Relaxed surfaces of HgCu3S8 (R-3)

Miller indices refer to the conventional cell with roughly a = 8.4 Å, c = 10.3 Å. A slab's termination, or an adsorbate's site, needn't be the most stable one. Unless it was free, the lattice is the bulk crystal's, which may come from another functional.

A (10-11) slab (6 Cu, 2 Hg and 16 S atoms), relaxed in r2SCAN+rVV10 with the first 12 atoms held:
24
Lattice="5.9072 0 0 0.0095 5.9072 0 0 0 24.2548" pbc="T T F"
S 2.383 2.379 10.102
S 0.688 5.281 10.258
Cu 2.968 0.014 10.69
Cu 0.019 2.968 10.69
S 5.257 0.655 11.122
S 3.562 3.557 11.278
S 2.541 0.684 13.004
S 0.663 3.404 12.977
Hg 0.019 0.019 13.643
Cu 2.977 2.973 13.643
S 5.292 2.542 14.31
S 3.414 5.261 14.283
S 2.518 0.818 7.031
S 0.69 3.523 7.027
Hg 0.091 0.083 7.72
Cu 2.853 3.007 7.904
S 3.449 5.34 8.24
S 5.284 2.6 8.299
S 2.39 2.492 16.104
S 0.682 5.409 16.418
Cu 3.065 0.13 16.482
Cu 5.836 3.095 16.494
S 3.632 3.753 17.132
S 5.239 0.843 17.218

A (11-20) slab (9 Cu, 3 Hg and 24 S atoms), relaxed in r2SCAN+rVV10 with the first 17 atoms held:
36
Lattice="5.9072 0 0 0.019 8.3608 0 0 0 27.5838" pbc="T T F"
S 2.522 0.019 11.244
Hg 0 0 12.166
S 2.373 3.348 12.166
Cu 0.01 4.18 12.166
S 3.553 5.012 12.166
S 3.405 8.342 13.089
S 0.654 6.105 13.477
S 5.248 2.849 14.106
Cu 2.958 2.09 14.253
Cu 2.968 6.271 14.253
S 0.669 1.332 14.4
S 5.282 6.436 15.029
S 2.531 4.199 15.417
Cu 0 0 16.34
S 3.543 0.832 16.34
Hg 0.01 4.18 16.34
S 2.383 7.529 16.34
S 2.243 4.465 6.971
Hg 5.904 4.207 7.996
S 3.404 4.271 8.675
S 0.737 1.955 9.298
S 5.238 7.034 9.949
Cu 2.891 2.312 10.169
S 0.71 5.558 10.273
Cu 3.066 6.202 10.256
S 5.277 2.29 10.793
S 3.474 4.194 17.198
S 0.66 1.857 17.703
Cu 3.075 6.233 18.232
Cu 2.952 2.171 18.254
S 5.182 7.282 18.329
S 0.755 6.027 18.949
S 5.234 1.983 19.264
Cu 5.865 4.095 19.649
S 2.309 3.395 20.171
S 3.65 4.919 20.165

A (3-1-21) slab (12 Cu, 4 Hg and 32 S atoms), relaxed in r2SCAN+rVV10 with the first 18 atoms held:
48
Lattice="5.9072 0 0 -0.0285 13.2174 0 0 0 24.6405" pbc="T T F"
S 3.524 11.097 10.352
S 5.238 4.605 10.468
S 3.376 7.647 10.528
S 5.273 0.909 10.725
Cu 2.958 1.312 11.409
Hg -0.01 7.92 11.409
S 0.644 1.714 12.093
S 2.512 8.194 12.29
S 0.65 11.236 12.35
S 2.364 4.743 12.466
Cu 0 3.954 12.729
Cu 2.939 10.562 12.729
S 3.543 3.164 12.992
S 5.229 9.889 13.108
S 3.367 12.931 13.168
S 5.263 6.194 13.365
Cu 2.949 6.596 14.049
Hg -0.019 13.205 14.049
S 0.771 0.646 7.128
S 2.246 7.624 7.395
S 3.503 2.591 7.788
S 3.584 6.14 7.786
S 5.194 12.607 7.794
S 5.131 9.252 7.891
Cu 3.053 0.374 7.965
Cu 5.781 7.106 7.99
Hg 0.039 2.635 8.705
Cu 2.889 9.294 8.906
S 0.575 9.815 9.325
S 2.535 3.03 9.548
S 0.676 5.944 9.714
S 2.323 12.693 9.898
Cu 2.979 5.327 10.046
Cu 5.855 11.944 10.042
S 0.627 6.978 14.783
S 2.548 0.273 14.962
S 0.698 3.225 14.955
S 2.35 9.853 15.046
Cu 3.072 2.62 15.191
Cu 5.827 9.18 15.237
S 3.614 8.347 15.571
S 5.255 1.903 15.742
S 3.35 4.85 16.096
S 5.342 11.278 16.159
Cu 2.79 11.684 16.315
Hg 5.821 5.143 16.744
S 0.863 11.806 17.509
S 2.177 5.245 17.755

A (21-31) slab (12 Cu, 4 Hg and 32 S atoms), relaxed in r2SCAN+rVV10 with the first 20 atoms held:
48
Lattice="5.9072 0 0 0.0285 13.2174 0 0 0 25.7516" pbc="T T F"
S 5.282 5.203 10.761
S 0.688 8.491 11.193
Hg 0.01 2.649 11.293
Cu 2.977 9.257 11.293
S 5.267 10.023 11.393
S 0.644 0.094 11.824
S 3.395 2.34 12.163
S 2.383 5.826 12.35
Cu 2.958 0.006 12.613
Cu 0.019 6.615 12.613
S 3.562 7.405 12.876
S 2.55 10.891 13.063
S 5.301 13.136 13.401
S 0.679 3.207 13.833
Cu 2.968 3.973 13.933
Hg 0.029 10.582 13.933
S 5.257 4.739 14.033
S 0.663 8.027 14.464
S 3.414 10.273 14.803
S 2.373 0.541 14.99
S 2.227 2.899 7.389
S 2.203 8.346 7.687
S 3.601 4.357 7.768
Cu 5.905 3.531 8.099
S 5.1 1.488 8.226
S 0.635 0.038 8.376
Hg 5.831 7.983 8.603
Cu 2.77 1.125 8.828
S 0.671 5.38 9.174
S 3.378 7.711 9.265
S 2.336 11.032 9.801
Cu 3.001 5.231 9.954
Cu 0.119 11.85 10.132
S 3.529 12.628 10.246
S 2.482 2.891 10.452
Cu 3.062 7.884 15.088
Cu 0.022 1.345 15.255
S 3.562 2.167 15.402
S 2.483 5.732 15.879
S 5.267 7.805 16.024
Cu 3.048 12.019 16.189
S 0.746 11.294 16.521
Hg 5.877 5.261 16.62
S 5.243 12.742 16.735
S 0.625 2.697 17.233
Cu 3.262 2.873 17.528
S 3.452 5.101 17.585
S 5.125 2.189 18.604
